Relaxed structures: F-43m ZnS(110) on P-1 Mg2V2O7(001)

5 cells of ZnS(110) on 4 of Mg2V2O7(001), with [1-12] along [110]; the film is strained by +4.4% and −1.8% in the plane and −0.3% along its normal. The learned potential PET-MAD placed the film on the substrate, for up to three pairs of terminations. DFT then relaxed up to 6 Å on each side of the interface, with the rest of the substrate held and the rest of the film rigid, and the same atoms of each slab alone.

The interface (32 Mg, 112 O, 50 S, 32 V and 50 Zn atoms), relaxed in r2SCAN+rVV10:
276
Lattice="4.1387 5.3092 0 -11.4146 10.6184 0 0 0 51.84" pbc="T T F"
O -2.288 3.109 6.794
O -7.995 8.419 6.794
O -3.072 8.419 6.794
O -8.78 13.728 6.794
O -4.735 6.157 7.061
O 0.188 6.157 7.061
O -10.443 11.466 7.061
O -5.519 11.466 7.061
Mg -0.893 4.484 7.372
Mg -6.6 9.793 7.372
Mg -1.677 9.793 7.372
Mg -7.384 15.102 7.372
V 1.551 2.268 7.751
V -4.157 7.577 7.751
V 0.766 7.577 7.751
V -4.941 12.886 7.751
O 0.281 3.264 8.333
O -5.426 8.573 8.333
O -0.503 8.573 8.333
O -6.211 13.882 8.333
O -2.045 5.15 8.742
O 2.878 5.15 8.742
O -7.752 10.459 8.742
O -2.829 10.459 8.742
O -3.469 7.342 9.416
O 1.454 7.342 9.416
O -9.176 12.651 9.416
O -4.253 12.651 9.416
V -2.504 5.978 10.067
V 2.418 5.978 10.067
V -8.212 11.288 10.067
V -3.289 11.288 10.067
Mg 0.738 3.04 10.559
Mg -4.969 8.349 10.559
Mg -0.046 8.349 10.559
Mg -5.754 13.659 10.559
O -0.331 1.285 10.845
O -6.038 6.594 10.845
O -1.115 6.594 10.845
O -6.822 11.903 10.845
O -3.447 4.901 11
O 1.476 4.901 11
O -9.155 10.211 11
O -4.232 10.211 11
O -0.739 3.85 11.831
O -6.446 9.159 11.831
O -1.523 9.159 11.831
O -7.231 14.468 11.831
O -3.796 7.454 12.083
O 1.127 7.454 12.083
O -9.503 12.763 12.083
O -4.58 12.763 12.083
Mg -4.864 5.694 12.293
Mg 0.059 5.694 12.293
Mg -10.571 11.003 12.293
Mg -5.648 11.003 12.293
V -1.657 2.856 12.856
V -7.364 8.165 12.856
V -2.441 8.165 12.856
V -8.149 13.474 12.856
O -0.606 1.557 13.55
O -6.313 6.866 13.55
O -1.39 6.866 13.55
O -7.097 12.175 13.55
O -2.156 3.76 14.13
O 2.767 3.76 14.13
O -7.863 9.069 14.13
O -2.94 9.069 14.13
O -4.539 5.254 14.302
O 0.384 5.254 14.302
O -10.246 10.564 14.302
O -5.323 10.564 14.302
V 0.088 1.019 15.104
V -5.62 6.328 15.104
V -0.697 6.328 15.104
V -6.404 11.637 15.104
Mg -3.36 4.243 15.614
Mg 1.563 4.243 15.614
Mg -9.068 9.553 15.614
Mg -4.145 9.553 15.614
O 0.874 2.345 15.782
O -4.833 7.654 15.782
O 0.089 7.654 15.782
O -5.618 12.964 15.782
O -2.129 5.884 16.034
O 2.794 5.884 16.034
O -7.836 11.193 16.034
O -2.913 11.193 16.034
O -4.686 5.246 16.874
O 0.237 5.246 16.874
O -10.393 10.556 16.874
O -5.47 10.556 16.874
O -1.981 3.476 17.126
O -7.688 8.785 17.126
O -2.765 8.785 17.126
O -8.472 14.094 17.126
Mg -3.454 6.887 17.293
Mg 1.469 6.887 17.293
Mg -9.161 12.196 17.293
Mg -4.238 12.196 17.293
V -1.195 4.802 17.803
V 3.728 4.802 17.803
V -6.902 10.112 17.803
V -1.979 10.112 17.803
O -2.276 5.876 18.606
O 2.647 5.876 18.606
O -7.983 11.185 18.606
O -3.06 11.185 18.606
O 1.049 2.061 18.777
O -4.658 7.37 18.777
O 0.265 7.37 18.777
O -5.442 12.68 18.777
O -0.501 4.264 19.358
O -6.208 9.573 19.358
O -1.286 9.573 19.358
O -6.993 14.883 19.358
V 0.55 2.966 20.052
V -5.157 8.275 20.052
V -0.234 8.275 20.052
V -5.941 13.584 20.052
Mg -1.95 5.437 20.614
Mg 2.973 5.437 20.614
Mg -7.658 10.746 20.614
Mg -2.735 10.746 20.614
O -3.011 3.69 20.778
O 1.904 3.658 20.813
O -8.711 8.954 20.8
O -3.777 8.963 20.791
O -0.386 1.973 21.074
O -6.081 7.266 21.067
O -1.162 7.279 21.073
O -6.859 12.58 21.077
O 1.525 6.281 21.893
O -9.116 11.549 21.855
O -3.349 6.183 21.984
O -6.505 9.835 22.029
O -4.148 11.489 21.977
O -7.288 15.153 22.033
O -0.76 4.569 22.132
Mg -1.873 2.828 22.207
O -1.522 9.856 22.191
Mg -7.546 8.059 22.326
Mg -2.605 8.058 22.332
Mg -8.333 13.383 22.315
V -10.075 10.52 22.821
V 0.582 5.299 22.926
V -5.119 10.382 22.855
V -4.252 5.134 22.983
O -4.254 8.881 23.372
O -9.115 9.127 23.428
O -3.209 3.736 23.515
O 1.667 4.003 23.534
O -10.596 11.378 24.108
O 0.119 6.218 24.198
O -5.613 11.091 24.237
O -4.612 5.982 24.347
O -7.945 12.928 24.445
O -7.085 7.876 24.511
O -2.204 7.787 24.611
V -3.476 8.851 24.997
O -1.602 2.163 25.138
V 2.377 3.466 25.096
V -8.44 8.788 25.052
V -2.631 3.473 25.238
O -2.892 10.355 25.229
O -1.709 4.774 25.643
Mg -5.915 6.739 25.646
Mg -6.743 11.825 25.64
Mg -0.011 1.2 25.828
Mg -0.987 6.724 25.802
O -8.015 10.202 25.878
O 3.24 4.619 25.997
O -5.369 13.278 25.996
O 1.214 2.809 26.054
O -4.542 8.399 26.288
O 0.149 8.544 26.321
Zn -4.41 4.51 27.876
S 1.147 5.882 27.874
S -2.599 6.052 27.927
Zn -4.358 9.732 27.883
S -2.318 11.039 27.894
Zn -8.341 10.059 28.012
S -10.414 11.069 28.021
S -6.266 11.088 27.989
Zn 3.083 4.644 28.085
Zn -0.762 4.817 28.409
S -8.388 8.465 29.728
Zn 1.165 1.842 29.831
Zn -6.444 7.115 29.758
Zn 1.3 7.138 29.805
S -4.514 8.475 29.833
S -0.546 8.526 29.815
Zn -6.221 12.506 29.792
S -8.263 13.718 29.775
S -0.82 3.095 29.851
Zn -2.55 7.26 29.873
Zn -0.689 4.516 31.731
Zn 3.259 4.489 31.682
Zn -4.617 4.55 31.716
S -2.621 5.825 31.713
S 1.301 5.786 31.707
Zn -8.338 9.803 31.669
Zn -4.435 9.85 31.71
S -10.311 11.091 31.718
S -6.379 11.145 31.698
S -2.442 11.13 31.702
Zn 1.184 1.861 33.593
S -0.765 3.157 33.593
Zn -6.492 7.17 33.593
Zn -2.554 7.17 33.593
Zn 1.385 7.17 33.593
S -8.442 8.466 33.593
S -4.503 8.466 33.593
S -0.565 8.466 33.593
Zn -6.292 12.48 33.593
S -8.242 13.775 33.593
Zn -4.623 4.516 35.486
Zn -0.685 4.516 35.486
Zn 3.254 4.516 35.486
S -2.634 5.811 35.486
S 1.304 5.811 35.486
Zn -8.361 9.825 35.486
Zn -4.423 9.825 35.486
S -10.311 11.12 35.486
S -6.372 11.12 35.486
S -2.434 11.12 35.486
Zn 1.184 1.861 37.379
S -0.765 3.157 37.379
Zn -6.492 7.17 37.379
Zn -2.554 7.17 37.379
Zn 1.385 7.17 37.379
S -8.442 8.466 37.379
S -4.503 8.466 37.379
S -0.565 8.466 37.379
Zn -6.292 12.48 37.379
S -8.242 13.775 37.379
Zn -4.623 4.516 39.271
Zn -0.685 4.516 39.271
Zn 3.254 4.516 39.271
S -2.634 5.811 39.271
S 1.304 5.811 39.271
Zn -8.361 9.825 39.271
Zn -4.423 9.825 39.271
S -10.311 11.12 39.271
S -6.372 11.12 39.271
S -2.434 11.12 39.271
Zn 1.189 1.871 41.139
Zn -6.487 7.18 41.139
Zn -2.549 7.18 41.139
Zn 1.39 7.18 41.139
Zn -6.287 12.489 41.139
S -0.763 3.173 41.181
S -8.44 8.482 41.181
S -4.501 8.482 41.181
S -0.563 8.482 41.181
S -8.239 13.791 41.181
S -2.634 5.814 43.044
S 1.304 5.814 43.044
S -10.311 11.123 43.044
S -6.372 11.123 43.044
S -2.434 11.123 43.044
Zn -4.624 4.519 43.125
Zn -0.686 4.519 43.125
Zn 3.253 4.519 43.125
Zn -8.362 9.828 43.125
Zn -4.424 9.828 43.125
Zn 1.214 2.247 44.516
Zn -6.462 7.556 44.516
Zn -2.524 7.556 44.516
Zn 1.414 7.556 44.516
Zn -6.262 12.866 44.516
S -0.753 3.243 45.049
S -8.43 8.552 45.049
S -4.491 8.552 45.049
S -0.553 8.552 45.049
S -8.229 13.861 45.049

The strained slab of F-43m ZnS(110) alone (50 S and 50 Zn atoms), relaxed in r2SCAN+rVV10:
100
Lattice="4.1387 5.3092 0 -11.4146 10.6184 0 0 0 30.24" pbc="T T F"
S -2.625 5.894 6.502
S 1.314 5.896 6.504
S -10.301 11.204 6.504
S -6.362 11.205 6.504
S -2.424 11.203 6.503
Zn -4.595 4.899 7.035
Zn -0.656 4.901 7.037
Zn 3.28 4.901 7.036
Zn -8.332 10.21 7.035
Zn -4.395 10.21 7.036
Zn 1.183 1.862 8.429
Zn -6.494 7.17 8.428
Zn -2.556 7.17 8.428
Zn 1.383 7.171 8.429
Zn -6.294 12.482 8.429
S -0.766 3.157 8.513
S -8.442 8.466 8.511
S -4.504 8.465 8.512
S -0.565 8.466 8.511
S -8.243 13.776 8.512
Zn -4.619 4.526 10.413
Zn -0.68 4.526 10.414
Zn 3.259 4.526 10.414
S -2.633 5.826 10.375
S 1.306 5.827 10.375
Zn -8.356 9.835 10.414
Zn -4.418 9.834 10.413
S -10.309 11.136 10.375
S -6.37 11.136 10.375
S -2.433 11.136 10.374
Zn 1.183 1.859 12.282
S -0.767 3.154 12.282
Zn -6.494 7.168 12.282
Zn -2.555 7.168 12.282
Zn 1.383 7.168 12.282
S -8.443 8.463 12.282
S -4.505 8.463 12.282
S -0.566 8.463 12.282
Zn -6.293 12.477 12.282
S -8.243 13.773 12.282
Zn -4.625 4.513 14.175
Zn -0.686 4.513 14.175
Zn 3.252 4.513 14.175
S -2.636 5.809 14.175
S 1.303 5.809 14.175
Zn -8.363 9.823 14.175
Zn -4.424 9.823 14.175
S -10.312 11.118 14.175
S -6.374 11.118 14.175
S -2.436 11.118 14.175
Zn 1.183 1.859 16.068
S -0.767 3.154 16.068
Zn -6.494 7.168 16.068
Zn -2.555 7.168 16.068
Zn 1.383 7.168 16.068
S -8.443 8.463 16.068
S -4.505 8.463 16.068
S -0.566 8.463 16.068
Zn -6.293 12.477 16.068
S -8.243 13.773 16.068
Zn -4.625 4.513 17.961
Zn -0.686 4.513 17.961
Zn 3.252 4.513 17.961
S -2.636 5.809 17.961
S 1.303 5.809 17.961
Zn -8.363 9.823 17.961
Zn -4.424 9.823 17.961
S -10.312 11.118 17.961
S -6.374 11.118 17.961
S -2.436 11.118 17.961
Zn 1.188 1.868 19.829
Zn -6.489 7.177 19.829
Zn -2.55 7.177 19.829
Zn 1.388 7.177 19.829
Zn -6.288 12.487 19.829
S -0.765 3.17 19.871
S -8.441 8.479 19.871
S -4.503 8.479 19.871
S -0.565 8.479 19.871
S -8.241 13.789 19.871
S -2.636 5.811 21.734
S 1.303 5.811 21.734
S -10.312 11.12 21.734
S -6.374 11.12 21.734
S -2.435 11.12 21.734
Zn -4.626 4.516 21.814
Zn -0.687 4.516 21.814
Zn 3.251 4.516 21.814
Zn -8.364 9.825 21.814
Zn -4.425 9.825 21.814
Zn 1.213 2.245 23.206
Zn -6.464 7.554 23.206
Zn -2.525 7.554 23.206
Zn 1.413 7.554 23.206
Zn -6.264 12.863 23.206
S -0.755 3.24 23.738
S -8.431 8.549 23.738
S -4.493 8.549 23.738
S -0.555 8.549 23.738
S -8.231 13.859 23.738
